Relaxed structures from a DFT study of HfF4 adsorbed on α-cristobalite SiO2(101) with 2.4 OSiMe3 and 2.4 OH per nm²

They can include metastable forms and reference structures, such as a clean host or a free molecule. Learned potentials proposed many of the starting structures, and made any amorphous part.

A slab (C12F4H48HfO64Si36), relaxed in r2SCAN+rVV10 with the first 40 atoms held:
165
Lattice="12.8567 0 0 -2.0524 12.6918 0 0 0 33" pbc="T T F"
H 7.08 2.814 5
H 3.353 5.987 5
H -0.375 9.16 5
H 8.755 12.333 5
H 1.73 0.184 5.474
H 10.859 3.357 5.474
H 7.132 6.53 5.474
H 3.405 9.703 5.474
O 5.86 1.102 6.332
O 2.133 4.275 6.332
O 11.262 7.448 6.332
O 7.535 10.621 6.332
Si 6.589 2.542 6.355
Si 2.862 5.715 6.355
Si -0.866 8.888 6.355
Si 8.264 12.061 6.355
Si 2.254 0.294 6.843
O 9.267 0.518 6.773
Si 11.383 3.467 6.843
O 5.539 3.691 6.773
Si 7.656 6.64 6.843
O 1.812 6.864 6.773
Si 3.929 9.813 6.843
O 10.941 10.037 6.773
O 0 2.816 6.898
O 9.129 5.989 6.898
O 5.402 9.162 6.898
O 1.675 12.335 6.898
Si 5.232 0.017 7.345
O 2.383 1.84 7.29
Si 1.505 3.19 7.345
O 11.512 5.013 7.29
Si 10.634 6.363 7.345
O 7.785 8.186 7.29
Si 6.907 9.536 7.345
O 4.058 11.358 7.29
O 7.806 2.577 7.414
O 4.078 5.75 7.414
O 0.351 8.923 7.414
O 9.48 12.096 7.414
Si 9.102 1.722 7.834
Si 5.378 4.892 7.847
Si 1.649 8.069 7.839
Si 10.778 11.234 7.848
O 10.412 2.667 7.867
O 6.682 5.846 7.864
O 2.956 9.018 7.864
O -0.779 12.197 7.868
O 5.263 0.632 8.839
O 10.671 7.009 8.826
O 6.959 10.165 8.837
O 1.503 3.788 8.858
O 8.876 1.12 9.311
O 5.2 4.292 9.333
O 1.44 7.476 9.32
O 10.594 10.623 9.331
O 9.691 5.033 10.211
O 5.906 8.227 10.225
Si 4.868 0.203 10.348
Si 10.28 6.537 10.32
Si 6.549 9.705 10.331
O 2.154 11.423 10.299
O 0.548 1.892 10.398
Si 1.167 3.394 10.389
O 11.116 0.59 10.595
O 3.668 6.928 10.633
Si 9.605 1.151 10.743
O 7.426 3.785 10.699
Si 5.912 4.338 10.785
Si 2.176 7.527 10.755
O -0.07 10.091 10.759
Si -1.595 10.602 10.803
O 3.784 1.241 10.938
O 9.14 7.498 10.936
O 5.443 10.714 10.937
O 0.063 4.372 11.048
Si 12.565 0.821 11.24
Si 5.134 7.233 11.242
O 6.183 0.254 11.281
O 9.713 2.651 11.339
O 2.489 3.472 11.303
Si 8.921 4.059 11.252
O 11.585 6.611 11.26
O 2.263 9.031 11.34
O 7.823 9.73 11.315
Si 1.415 10.412 11.33
O 5.958 5.849 11.364
O -1.57 12.12 11.402
O 8.779 0.217 11.751
O 5.072 3.403 11.787
O 1.328 6.601 11.756
O 10.41 9.642 11.766
Si 5.354 12.052 11.844
Si 3.699 2.555 11.874
Si -0.046 5.765 11.883
Si 9.024 8.814 11.889
O 5.068 7.847 12.741
O 12.404 1.335 12.822
O 8.96 4.661 12.752
O 1.42 10.983 12.837
H 8.512 5.492 12.935
H 4.689 8.723 12.865
H 12.066 2.223 13
H 0.75 11.593 13.176
O 3.431 2.13 13.394
O -0.278 5.488 13.446
O 8.75 8.334 13.386
O 5.131 11.654 13.38
H -0.106 8.605 13.468
H 7.518 2.014 13.632
F 9.238 11.5 13.565
H 5.81 1.683 13.924
H 11.093 8.211 13.931
H 4.059 5.104 14.14
H 6.848 6.023 14.204
F -0.623 12.433 14.247
C -0.731 8.205 14.272
H 6.449 9.893 14.326
C 6.806 1.61 14.358
H 1.076 3.819 14.413
H 2.246 7.094 14.371
H 9.587 0.504 14.613
H 5.431 4.11 14.627
Hf 10.357 12.603 14.643
Si -0.121 6.517 14.762
Si 5.22 12.551 14.786
Si 3.328 2.849 14.892
C 4.401 4.37 14.876
Si 8.058 8.081 14.877
H 8.371 5.584 15.022
C 7.544 6.296 15.003
H 5.642 8.526 15.092
H -0.65 8.898 15.115
C 6.544 9.139 15.106
H 6.85 2.259 15.237
C 1.55 3.252 15.214
C 1.668 6.745 15.231
F 11.736 1.547 15.37
H 0.978 2.339 15.368
C 6.983 12.647 15.38
H 7.456 11.68 15.547
H 2.15 5.851 15.621
H 3.072 11.656 15.579
H 10.697 5.617 15.819
H 4.406 4.863 15.851
H 6.993 6.171 15.94
H 1.73 7.521 15.999
C 4.087 11.696 15.98
H 3.332 0.682 16.055
H 1.45 3.825 16.138
C 11.746 5.705 16.109
H 6.589 9.651 16.069
H 4.425 10.67 16.134
H 4.909 1.454 16.243
C 3.838 1.638 16.205
H 10.168 7.85 16.18
C 9.281 8.479 16.213
H 9.601 9.521 16.188
H 9.098 0.539 16.302
H -0.742 4.693 16.29
F 10.379 11.619 16.269
H 11.794 6.259 17.049
H 4.052 12.19 16.953
H 3.53 2.023 17.181
H 8.795 8.311 17.179

A slab (C12F4H48HfO64Si36), relaxed in r2SCAN+rVV10 with the first 40 atoms held:
165
Lattice="12.8567 0 0 -2.0524 12.6918 0 0 0 33" pbc="T T F"
H 7.08 2.814 5
H 3.353 5.987 5
H -0.375 9.16 5
H 8.755 12.333 5
H 1.73 0.184 5.474
H 10.859 3.357 5.474
H 7.132 6.53 5.474
H 3.405 9.703 5.474
O 5.86 1.102 6.332
O 2.133 4.275 6.332
O 11.262 7.448 6.332
O 7.535 10.621 6.332
Si 6.589 2.542 6.355
Si 2.862 5.715 6.355
Si -0.866 8.888 6.355
Si 8.264 12.061 6.355
Si 2.254 0.294 6.843
O 9.267 0.518 6.773
Si 11.383 3.467 6.843
O 5.539 3.691 6.773
Si 7.656 6.64 6.843
O 1.812 6.864 6.773
Si 3.929 9.813 6.843
O 10.941 10.037 6.773
O 0 2.816 6.898
O 9.129 5.989 6.898
O 5.402 9.162 6.898
O 1.675 12.335 6.898
Si 5.232 0.017 7.345
O 2.383 1.84 7.29
Si 1.505 3.19 7.345
O 11.512 5.013 7.29
Si 10.634 6.363 7.345
O 7.785 8.186 7.29
Si 6.907 9.536 7.345
O 4.058 11.358 7.29
O 7.806 2.577 7.414
O 4.078 5.75 7.414
O 0.351 8.923 7.414
O 9.48 12.096 7.414
Si 9.105 1.723 7.838
Si 5.376 4.891 7.835
Si 1.652 8.062 7.84
O 10.411 2.672 7.866
O 6.679 5.845 7.865
O 2.951 9.023 7.866
Si 10.78 11.237 7.854
O -0.772 12.19 7.865
O 5.259 0.666 8.831
O 1.522 3.815 8.839
O 10.685 6.998 8.829
O 6.881 10.152 8.857
O 8.906 1.123 9.317
O 5.167 4.234 9.287
O 1.485 7.419 9.308
O 10.602 10.652 9.35
O 2.069 11.422 10.134
O 9.632 5.057 10.212
Si 4.8 0.194 10.302
O 0.475 1.9 10.276
Si 1.134 3.377 10.345
Si 10.266 6.544 10.321
O 5.865 8.21 10.258
Si 6.487 9.694 10.366
O 7.414 3.68 10.625
O 11.088 0.571 10.727
Si 5.908 4.254 10.717
Si 9.59 1.16 10.775
O 3.675 6.896 10.772
Si 2.178 7.485 10.766
Si -1.637 10.697 10.846
O 9.16 7.564 10.9
O -0.124 10.122 10.855
O 3.701 1.173 10.959
O 0.047 4.386 10.984
O 5.395 10.673 11.073
Si 8.869 4.056 11.233
O 6.026 5.771 11.247
O 2.218 9.03 11.248
Si 1.414 10.404 11.198
O 6.058 0.163 11.304
Si 12.562 0.915 11.309
O 2.445 3.434 11.28
O 11.551 6.591 11.29
Si 5.191 7.152 11.291
O 7.782 9.748 11.321
O 9.687 2.666 11.365
O -1.545 12.208 11.415
O 8.673 0.231 11.719
O 5.05 3.33 11.711
O 1.288 6.613 11.776
O 10.333 9.772 11.814
Si 3.654 2.529 11.861
Si -0.066 5.735 11.877
Si 9.004 8.85 11.876
Si 5.273 12.058 11.896
O 8.817 4.706 12.717
O 1.602 11.115 12.701
O 12.531 1.55 12.798
H 8.338 5.532 12.84
O 5.319 7.628 12.816
H 1.161 11.971 12.814
H 12.227 2.455 12.913
H 7.463 2.248 12.95
H 4.72 8.327 13.136
O 3.409 2.151 13.396
O -0.284 5.364 13.422
O 8.748 8.338 13.365
H -0.165 8.393 13.435
F 3.647 9.432 13.449
O 5.041 11.909 13.525
H 3.322 5.252 13.582
H 10.995 8.066 13.797
H 7.969 12.071 13.853
H 10.14 1.125 13.974
H 6.105 2.033 14.043
C 7.194 2.033 13.983
H 4.923 4.643 14.011
H 6.261 9.721 14.034
C -0.856 8.043 14.208
C 9.705 0.241 14.442
C 3.896 4.752 14.368
H 6.661 6.277 14.36
H 0.805 3.55 14.517
Si 7.845 0.395 14.564
H 7.579 2.851 14.596
Hf 2.924 10.8 14.623
F 2.579 12.685 14.684
Si 3.226 3.063 14.789
Si -0.342 6.355 14.778
H 2.05 6.957 14.867
Si 8.058 8.245 14.875
H -0.797 8.764 15.024
C 6.7 9.499 15.005
H 8.212 5.76 15.068
C 7.422 6.512 15.107
H 1.091 1.945 15.197
C 1.42 2.988 15.22
H 3.922 5.417 15.232
F 1.309 10.07 15.293
H 10.145 0.145 15.437
H 7.081 10.431 15.425
H 10.339 5.411 15.476
C 1.323 6.557 15.576
H 5.901 9.15 15.661
C 11.332 5.489 15.922
H 1.726 5.642 16.005
H 9.798 9.621 15.969
H 5.252 2.354 16.07
H 11.691 4.473 16.107
H 6.945 6.428 16.088
C 4.178 2.401 16.242
H 1.233 3.375 16.224
C 9.329 8.654 16.17
F 3.906 10.393 16.197
C 7.382 0.161 16.345
H 10.116 7.908 16.259
H 1.219 7.294 16.379
H 3.836 1.411 16.544
H 6.321 0.259 16.563
H 5.691 11.92 16.773
H 7.895 0.984 16.858
H 11.24 5.989 16.888
H 4.005 3.087 17.077
H 8.825 8.727 17.138

A slab (C12F4H48HfO64Si36), relaxed in r2SCAN+rVV10 with the first 40 atoms held:
165
Lattice="12.8567 0 0 -2.0524 12.6918 0 0 0 33" pbc="T T F"
H 7.08 2.814 5
H 3.353 5.987 5
H -0.375 9.16 5
H 8.755 12.333 5
H 1.73 0.184 5.474
H 10.859 3.357 5.474
H 7.132 6.53 5.474
H 3.405 9.703 5.474
O 5.86 1.102 6.332
O 2.133 4.275 6.332
O 11.262 7.448 6.332
O 7.535 10.621 6.332
Si 6.589 2.542 6.355
Si 2.862 5.715 6.355
Si -0.866 8.888 6.355
Si 8.264 12.061 6.355
Si 2.254 0.294 6.843
O 9.267 0.518 6.773
Si 11.383 3.467 6.843
O 5.539 3.691 6.773
Si 7.656 6.64 6.843
O 1.812 6.864 6.773
Si 3.929 9.813 6.843
O 10.941 10.037 6.773
O 0 2.816 6.898
O 9.129 5.989 6.898
O 5.402 9.162 6.898
O 1.675 12.335 6.898
Si 5.232 0.017 7.345
O 2.383 1.84 7.29
Si 1.505 3.19 7.345
O 11.512 5.013 7.29
Si 10.634 6.363 7.345
O 7.785 8.186 7.29
Si 6.907 9.536 7.345
O 4.058 11.358 7.29
O 7.806 2.577 7.414
O 4.078 5.75 7.414
O 0.351 8.923 7.414
O 9.48 12.096 7.414
Si 9.102 1.722 7.834
Si 5.378 4.892 7.847
Si 1.649 8.069 7.839
Si 10.778 11.234 7.848
O 10.413 2.667 7.867
O 6.682 5.846 7.864
O 2.956 9.017 7.864
O -0.779 12.197 7.868
O 5.263 0.632 8.839
O 10.671 7.009 8.825
O 6.96 10.165 8.837
O 1.502 3.788 8.858
O 8.875 1.121 9.311
O 5.2 4.292 9.333
O 1.44 7.476 9.32
O 10.594 10.624 9.332
O 9.691 5.033 10.211
O 5.906 8.228 10.223
Si 4.869 0.203 10.348
Si 10.279 6.537 10.319
Si 6.549 9.706 10.331
O 2.154 11.424 10.299
O 0.547 1.892 10.399
Si 1.167 3.394 10.389
O 11.115 0.59 10.594
O 3.668 6.928 10.633
Si 9.604 1.151 10.743
O 7.426 3.785 10.7
Si 5.912 4.338 10.785
Si 2.176 7.527 10.755
O -0.07 10.093 10.76
Si -1.596 10.602 10.803
O 3.785 1.242 10.937
O 9.139 7.498 10.935
O 5.443 10.715 10.936
O 0.062 4.373 11.049
Si 12.563 0.822 11.24
Si 5.134 7.233 11.241
O 6.183 0.255 11.281
O 9.714 2.651 11.338
O 2.489 3.472 11.302
Si 8.921 4.059 11.252
O 11.585 6.612 11.259
O 2.263 9.032 11.34
O 7.823 9.731 11.315
Si 1.415 10.413 11.331
O 5.959 5.85 11.363
O -1.572 12.12 11.403
O 8.78 0.217 11.751
O 5.071 3.404 11.788
O 1.328 6.601 11.756
O 10.41 9.642 11.766
Si 5.354 12.053 11.843
Si 3.698 2.556 11.874
Si -0.047 5.766 11.883
Si 9.023 8.813 11.888
O 5.069 7.848 12.74
O 12.401 1.335 12.822
O 8.962 4.661 12.752
O 1.422 10.983 12.838
H 8.513 5.492 12.937
H 4.691 8.725 12.864
H 12.059 2.222 12.999
H 0.753 11.593 13.177
O 3.43 2.13 13.393
O -0.281 5.49 13.446
O 8.749 8.332 13.385
O 5.131 11.654 13.379
H -0.107 8.61 13.471
H 7.515 2.015 13.637
F 9.24 11.495 13.575
H 5.806 1.681 13.922
H 11.091 8.214 13.929
H 4.059 5.102 14.146
H 6.847 6.023 14.202
F -0.614 12.437 14.239
C -0.734 8.208 14.272
H 6.45 9.895 14.325
C 6.8 1.609 14.36
H 1.078 3.829 14.406
H 2.245 7.092 14.37
H 9.583 0.5 14.619
H 5.429 4.106 14.632
Hf 10.366 12.601 14.643
Si -0.123 6.52 14.761
Si 5.214 12.549 14.786
Si 3.323 2.848 14.892
C 4.399 4.366 14.88
Si 8.056 8.081 14.875
H 8.368 5.584 15.025
C 7.541 6.296 15.003
H 5.64 8.527 15.086
H -0.655 8.899 15.117
C 6.542 9.139 15.104
H 6.84 2.255 15.241
C 1.545 3.256 15.207
C 1.666 6.748 15.231
F 11.734 1.539 15.372
H 0.966 2.345 15.353
C 6.975 12.646 15.386
H 2.146 5.856 15.626
H 3.064 11.653 15.568
H 7.447 11.68 15.559
H 10.695 5.619 15.818
H 4.403 4.858 15.856
H 6.988 6.173 15.938
H 1.728 7.529 15.995
C 4.076 11.691 15.975
H 3.316 0.68 16.052
H 1.442 3.825 16.133
C 11.744 5.707 16.108
H 6.586 9.649 16.068
H 4.413 10.665 16.128
H 4.896 1.445 16.243
C 3.826 1.634 16.204
H 10.166 7.852 16.179
C 9.279 8.48 16.212
H 9.599 9.522 16.186
H 9.087 0.543 16.305
H -0.744 4.696 16.291
F 10.401 11.617 16.268
H 4.037 12.183 16.948
H 11.791 6.262 17.048
H 3.518 2.019 17.18
H 8.792 8.313 17.178

A slab (C12F4H48HfO64Si36), relaxed in r2SCAN+rVV10 with the first 40 atoms held:
165
Lattice="12.8567 0 0 -2.0524 12.6918 0 0 0 33" pbc="T T F"
H 7.08 2.814 5
H 3.353 5.987 5
H -0.375 9.16 5
H 8.755 12.333 5
H 1.73 0.184 5.474
H 10.859 3.357 5.474
H 7.132 6.53 5.474
H 3.405 9.703 5.474
O 5.86 1.102 6.332
O 2.133 4.275 6.332
O 11.262 7.448 6.332
O 7.535 10.621 6.332
Si 6.589 2.542 6.355
Si 2.862 5.715 6.355
Si -0.866 8.888 6.355
Si 8.264 12.061 6.355
Si 2.254 0.294 6.843
O 9.267 0.518 6.773
Si 11.383 3.467 6.843
O 5.539 3.691 6.773
Si 7.656 6.64 6.843
O 1.812 6.864 6.773
Si 3.929 9.813 6.843
O 10.941 10.037 6.773
O 0 2.816 6.898
O 9.129 5.989 6.898
O 5.402 9.162 6.898
O 1.675 12.335 6.898
Si 5.232 0.017 7.345
O 2.383 1.84 7.29
Si 1.505 3.19 7.345
O 11.512 5.013 7.29
Si 10.634 6.363 7.345
O 7.785 8.186 7.29
Si 6.907 9.536 7.345
O 4.058 11.358 7.29
O 7.806 2.577 7.414
O 4.078 5.75 7.414
O 0.351 8.923 7.414
O 9.48 12.096 7.414
Si 9.104 1.723 7.839
Si 5.376 4.888 7.848
Si 1.647 8.068 7.834
Si 10.78 11.238 7.847
O 10.411 2.671 7.864
O 6.676 5.851 7.869
O 2.958 9.013 7.867
O -0.773 12.191 7.864
O 5.269 0.662 8.826
O 1.559 3.818 8.837
O 10.665 6.978 8.839
O 6.903 10.133 8.858
O 8.893 1.13 9.319
O 5.192 4.277 9.332
O 1.42 7.466 9.31
O 10.601 10.638 9.333
O 0.503 1.881 10.223
O 2.236 11.379 10.213
Si 4.877 0.192 10.32
Si 1.146 3.359 10.33
O 9.605 5.078 10.296
Si 10.269 6.548 10.347
O 5.949 8.238 10.4
Si 6.569 9.74 10.39
O 11.122 0.582 10.63
O 3.66 6.936 10.595
Si 2.148 7.497 10.744
O -0.03 10.132 10.7
Si 9.63 1.181 10.754
O 7.382 3.744 10.762
Si 5.857 4.255 10.804
Si -1.543 10.683 10.786
O 3.737 1.153 10.935
O 0.039 4.37 10.931
O 9.185 7.587 10.936
O 5.464 10.72 11.049
Si 12.587 0.886 11.241
Si 5.108 7.167 11.24
O 6.182 0.267 11.261
O 9.718 2.686 11.338
O 2.418 3.384 11.316
Si 8.868 4.067 11.33
O 11.581 6.598 11.284
O 2.258 8.996 11.339
O 7.89 9.818 11.303
Si 1.466 10.405 11.253
O 5.882 5.774 11.403
O -1.498 12.196 11.364
O 8.783 0.256 11.756
O 5.005 3.297 11.768
Si -0.05 5.704 11.843
O 1.322 6.562 11.751
O 10.473 9.749 11.788
Si 3.619 2.467 11.89
Si 9.1 8.901 11.874
Si 5.355 12.113 11.884
O 12.517 1.501 12.739
O 8.877 4.639 12.836
O 4.947 7.679 12.823
O 1.506 11.006 12.753
H 12.139 2.377 12.863
H 1.058 11.836 12.938
H 4.597 8.562 13.001
H 8.204 5.245 13.177
O 3.344 1.985 13.387
O -0.27 5.298 13.377
O 8.831 8.473 13.393
O 5.124 11.84 13.447
H 7.347 2.265 13.461
F 3.828 5.15 13.578
H 0.06 8.343 13.653
H 5.691 1.872 13.933
H 11.205 8.017 13.93
F 6.839 6.084 14.234
H 9.473 11.442 14.158
H -0.597 12.354 14.214
C 6.726 1.867 14.269
H 1.033 3.532 14.331
H 9.708 0.737 14.358
C -0.659 7.937 14.371
H 6.483 10.176 14.406
Hf 4.963 6.25 14.641
H 10.837 10.437 14.643
H 2.116 6.844 14.674
Si 7.338 0.18 14.76
Si -0.201 6.182 14.791
Si 2.654 1.73 14.878
Si 8.724 9.187 14.894
C 9.808 10.701 14.89
H 0.933 11.926 15.026
C 0.101 12.633 15.009
H 0.233 2.152 15.081
H 6.811 2.562 15.109
C 1.13 2.773 15.106
C 9.129 0.406 15.224
C 6.948 9.603 15.208
H -0.619 8.579 15.254
C 1.552 6.272 15.415
F 4.276 7.88 15.369
H 6.364 8.696 15.358
H 10.494 5.285 15.545
H 2.028 5.305 15.565
H 7.554 12.21 15.63
H 3.25 11.975 15.827
H 9.811 11.188 15.869
H -0.444 12.506 15.949
H 9.195 1.196 15.978
C 11.504 5.315 15.959
H 8.705 7.016 16.05
H 1.164 3.279 16.073
H 11.835 4.284 16.1
H 6.849 10.176 16.133
C 4.3 12.065 16.113
H 4.769 1.522 16.178
C 3.875 2.141 16.212
H 4.185 3.186 16.186
H 10.289 7.772 16.243
C 9.22 7.967 16.203
F 5.002 5.271 16.269
H 4.67 11.055 16.299
H 1.597 6.833 16.352
H 11.459 5.792 16.939
H 4.35 12.624 17.05
H 3.392 1.969 17.18
H 8.913 8.353 17.18

A slab (C12F4H48HfO64Si36), relaxed in r2SCAN+rVV10 with the first 40 atoms held:
165
Lattice="12.8567 0 0 -2.0524 12.6918 0 0 0 33" pbc="T T F"
H 7.08 2.814 5
H 3.353 5.987 5
H -0.375 9.16 5
H 8.755 12.333 5
H 1.73 0.184 5.474
H 10.859 3.357 5.474
H 7.132 6.53 5.474
H 3.405 9.703 5.474
O 5.86 1.102 6.332
O 2.133 4.275 6.332
O 11.262 7.448 6.332
O 7.535 10.621 6.332
Si 6.589 2.542 6.355
Si 2.862 5.715 6.355
Si -0.866 8.888 6.355
Si 8.264 12.061 6.355
Si 2.254 0.294 6.843
O 9.267 0.518 6.773
Si 11.383 3.467 6.843
O 5.539 3.691 6.773
Si 7.656 6.64 6.843
O 1.812 6.864 6.773
Si 3.929 9.813 6.843
O 10.941 10.037 6.773
O 0 2.816 6.898
O 9.129 5.989 6.898
O 5.402 9.162 6.898
O 1.675 12.335 6.898
Si 5.232 0.017 7.345
O 2.383 1.84 7.29
Si 1.505 3.19 7.345
O 11.512 5.013 7.29
Si 10.634 6.363 7.345
O 7.785 8.186 7.29
Si 6.907 9.536 7.345
O 4.058 11.358 7.29
O 7.806 2.577 7.414
O 4.078 5.75 7.414
O 0.351 8.923 7.414
O 9.48 12.096 7.414
Si 9.104 1.724 7.832
Si 1.649 8.07 7.835
O 10.412 2.671 7.866
Si 5.376 4.89 7.85
O 6.681 5.844 7.866
O 2.957 9.017 7.866
Si 10.777 11.235 7.853
O -0.774 12.19 7.866
O 5.3 0.634 8.832
O 10.691 6.99 8.833
O 1.514 3.797 8.851
O 6.925 10.148 8.851
O 8.882 1.127 9.308
O 5.177 4.294 9.338
O 1.427 7.482 9.315
O 10.58 10.639 9.342
O 9.553 5.09 10.213
O 2.07 11.438 10.22
Si 4.807 0.21 10.306
O 0.442 1.906 10.309
Si 10.225 6.56 10.317
O 5.841 8.252 10.282
Si 1.085 3.388 10.357
Si 6.486 9.732 10.351
O 11.066 0.571 10.697
O 3.615 6.93 10.692
Si 9.576 1.182 10.758
O 3.711 1.282 10.803
O 7.345 3.752 10.768
Si 5.842 4.335 10.813
Si 2.122 7.533 10.767
O -0.126 10.087 10.793
Si -1.628 10.676 10.825
O 9.122 7.609 10.854
O 5.379 10.756 10.944
O -0.016 4.409 10.954
O 6.046 0.241 11.337
Si 12.533 0.884 11.303
O 9.677 2.695 11.328
O 2.365 3.452 11.341
Si 8.848 4.083 11.271
O 11.476 6.591 11.334
Si 5.085 7.236 11.289
O 2.21 9.046 11.345
Si 1.375 10.432 11.288
O 5.911 5.851 11.379
O 7.746 9.777 11.36
O -1.546 12.195 11.384
O 8.673 0.283 11.733
O 1.238 6.622 11.746
Si 3.602 2.533 11.821
O 4.951 3.424 11.806
O 10.326 9.777 11.815
Si -0.112 5.741 11.871
Si 8.988 8.868 11.865
Si 5.272 12.092 11.856
O 12.459 1.46 12.818
O 8.901 4.7 12.766
O 5.028 7.822 12.801
O 1.431 11.061 12.782
H 8.494 5.556 12.93
H 4.612 8.678 12.944
H 1.094 11.952 12.92
H 11.947 2.255 13.012
O 3.348 1.932 13.284
O 8.738 8.313 13.343
O -0.267 5.394 13.434
O 5.121 11.756 13.424
H 0.349 8.511 13.47
H 8.352 2.174 13.744
H 11.502 8.258 13.848
H 7.924 11.471 13.815
H 6.631 1.919 14.028
H 2.508 6.475 14.241
C -0.341 8.155 14.239
H 10.308 0.418 14.269
C 7.63 1.728 14.43
H 6.376 9.747 14.352
C 7.705 12.214 14.586
H 1.026 3.408 14.74
H 7.135 5.982 14.715
Si 0.076 6.406 14.724
Si 5.861 12.593 14.675
H 0.788 1.654 14.842
F 11.087 2.754 14.819
Si 3.148 2.064 14.915
Si 8.234 8.189 14.919
H 4.231 4.286 14.992
H 8.844 5.757 15.121
C 1.893 6.303 15.128
H -0.241 8.832 15.091
C 1.355 2.499 15.245
C 6.616 9.077 15.178
H 2.335 12.637 15.217
C 7.97 6.385 15.298
H 5.794 8.364 15.266
H 7.718 2.261 15.381
H 0.597 12.383 15.375
H 5.334 3.029 15.548
H 8.106 11.832 15.525
C 3.468 0.375 15.618
C 4.296 3.365 15.578
H 2.166 5.336 15.551
H 9.841 9.92 15.686
H 10.882 5.658 15.899
H 2.155 7.067 15.865
H 10.445 8.303 16.043
C 9.547 8.92 16.016
H 6.651 9.671 16.093
F 12.475 0.038 16.239
C -0.928 5.805 16.168
H 4.7 11.004 16.19
Hf 11.514 1.676 16.338
H 1.231 2.611 16.327
C 5.073 12.026 16.262
H 7.697 6.279 16.352
H -0.539 4.858 16.546
H 4.233 12.673 16.525
H 4.056 3.613 16.615
H 3.554 0.401 16.707
H -0.887 6.519 16.995
H 9.171 9.004 17.039
F 9.827 1.25 17.078
H 5.791 12.077 17.084
F 12.224 2.709 17.756
